Relaxed surfaces of Cu2Al2TeS3 (C2)

Miller indices refer to the conventional cell with roughly a = 12.1 Å, b = 5.5 Å, c = 5.6 Å, beta = 116.2°. A slab's termination, or an adsorbate's site, needn't be the most stable one. Unless it was free, the lattice is the bulk crystal's, which may come from another functional.

A (101) slab with H added as an adsorbate (8 Al, 8 Cu, 1 H, 12 S and 4 Te atoms, net moment 1 μB), relaxed in RPBE with the first 16 atoms held:
33
Lattice="5.5821 0 0 0 15.5677 0 0 0 20.4556" pbc="T T F"
Te 4.357 13.759 5.61
S 4.299 9.886 5.74
S 4.215 5.93 5.862
S 4.249 2.231 6.102
Al 3.526 8.016 6.513
Cu 3.172 0.214 6.588
Cu 3.139 11.689 6.589
Al 3.371 4.127 6.917
Al 0.104 1.964 7.849
Cu 5.416 5.806 7.899
Cu 5.231 10.111 7.853
Al 5.523 13.71 7.916
S 1.366 0.092 8.002
S 1.374 3.988 8.009
Te 1.368 7.972 7.954
S 1.386 11.862 8.098
S 4.159 13.73 9.836
Cu 2.76 4.286 9.919
Te 4.207 2.099 10.016
S 4.25 6.118 9.967
S 4.106 9.915 9.968
Al 2.741 11.836 10.021
Al 2.841 7.958 10.15
Cu 2.521 15.553 10.078
Cu 0.258 14.182 11.308
Cu 0.347 9.892 11.406
Al 0.758 2.199 11.502
Al 0.064 6.043 11.897
S 1.44 7.916 11.922
S 1.545 4.228 11.962
S 1.548 0.258 12.182
Te 1.436 12.005 12.266
H 4.702 6.067 13.171

A (101) slab with H added as an adsorbate (8 Al, 8 Cu, 1 H, 12 S and 4 Te atoms, net moment 1 μB), relaxed in RPBE with the first 16 atoms held:
33
Lattice="5.5821 0 0 0 15.5677 0 0 0 20.4556" pbc="T T F"
Te 4.357 13.759 5.61
S 4.299 9.886 5.74
S 4.215 5.93 5.862
S 4.249 2.231 6.102
Al 3.526 8.016 6.513
Cu 3.172 0.214 6.588
Cu 3.139 11.689 6.589
Al 3.371 4.127 6.917
Al 0.104 1.964 7.849
Cu 5.416 5.806 7.899
Cu 5.231 10.111 7.853
Al 5.523 13.71 7.916
S 1.366 0.092 8.002
S 1.374 3.988 8.009
Te 1.368 7.972 7.954
S 1.386 11.862 8.098
S 4.161 13.75 9.83
Te 4.182 2.196 10.028
H 1.738 5.859 9.97
S 4.125 9.928 9.965
Al 2.747 11.851 10.02
Cu 2.558 0.004 10.069
S 4.333 6.117 10.054
Al 2.875 7.962 10.184
Cu 2.548 4.296 10.306
Al 0.709 6.045 11.234
Cu 0.267 14.184 11.306
Cu 0.353 9.93 11.409
Al 0.737 2.236 11.534
S 1.527 8.013 12.037
S 1.543 0.282 12.155
Te 1.466 12.033 12.276
S 1.347 4.182 12.455

A (101) slab with H added as an adsorbate (8 Al, 8 Cu, 1 H, 12 S and 4 Te atoms), relaxed in RPBE with the first 16 atoms held:
33
Lattice="5.5821 0 0 0 15.5677 0 0 0 20.4556" pbc="T T F"
Te 4.357 13.759 5.61
S 4.299 9.886 5.74
S 4.215 5.93 5.862
S 4.249 2.231 6.102
Al 3.526 8.016 6.513
Cu 3.172 0.214 6.588
Cu 3.139 11.689 6.589
Al 3.371 4.127 6.917
Al 0.104 1.964 7.849
Cu 5.416 5.806 7.899
Cu 5.231 10.111 7.853
Al 5.523 13.71 7.916
S 1.366 0.092 8.002
S 1.374 3.988 8.009
Te 1.368 7.972 7.954
S 1.386 11.862 8.098
S 4.087 13.758 9.801
S 4.149 9.975 9.943
S 4.19 6.11 9.969
Al 2.71 11.869 10.018
Cu 2.522 0.167 10.059
Te 4.282 2.199 10.108
Cu 2.585 4.316 10.109
Al 2.887 8.073 10.123
Al 0.666 6.046 11.007
Al 1.182 2.291 11.101
Cu 5.517 12.905 11.22
Cu 0.344 9.993 11.382
S 1.457 7.97 11.886
S 1.44 4.304 12.197
S 1.819 0.446 12.332
H 0.592 15.43 12.333
Te 1.752 11.852 12.47

A (101) slab (8 Al, 8 Cu, 12 S and 4 Te atoms), relaxed in RPBE with the first 16 atoms held:
32
Lattice="5.5821 0 0 0 15.5677 0 0 0 20.4556" pbc="T T F"
Te 4.357 13.759 5.61
S 4.299 9.886 5.74
S 4.215 5.93 5.862
S 4.249 2.231 6.102
Al 3.526 8.016 6.513
Cu 3.172 0.214 6.588
Cu 3.139 11.689 6.589
Al 3.371 4.127 6.917
Al 0.104 1.964 7.849
Cu 5.416 5.806 7.899
Cu 5.231 10.111 7.853
Al 5.523 13.71 7.916
S 1.366 0.092 8.002
S 1.374 3.988 8.009
Te 1.368 7.972 7.954
S 1.386 11.862 8.098
S 4.162 6.058 9.947
S 4.182 13.754 9.858
Te 4.155 2.078 10.004
S 4.153 9.954 9.957
Al 2.732 11.908 10.042
Cu 2.611 4.236 10.061
Al 2.887 8.085 10.109
Cu 2.436 15.511 10.104
Al 0.566 5.921 11.057
Cu 0.372 9.849 11.376
Cu 0.36 13.926 11.364
Al 0.717 2.034 11.455
S 1.448 7.822 11.856
S 1.421 4.119 12.101
S 1.509 0.168 12.215
Te 1.574 11.86 12.351
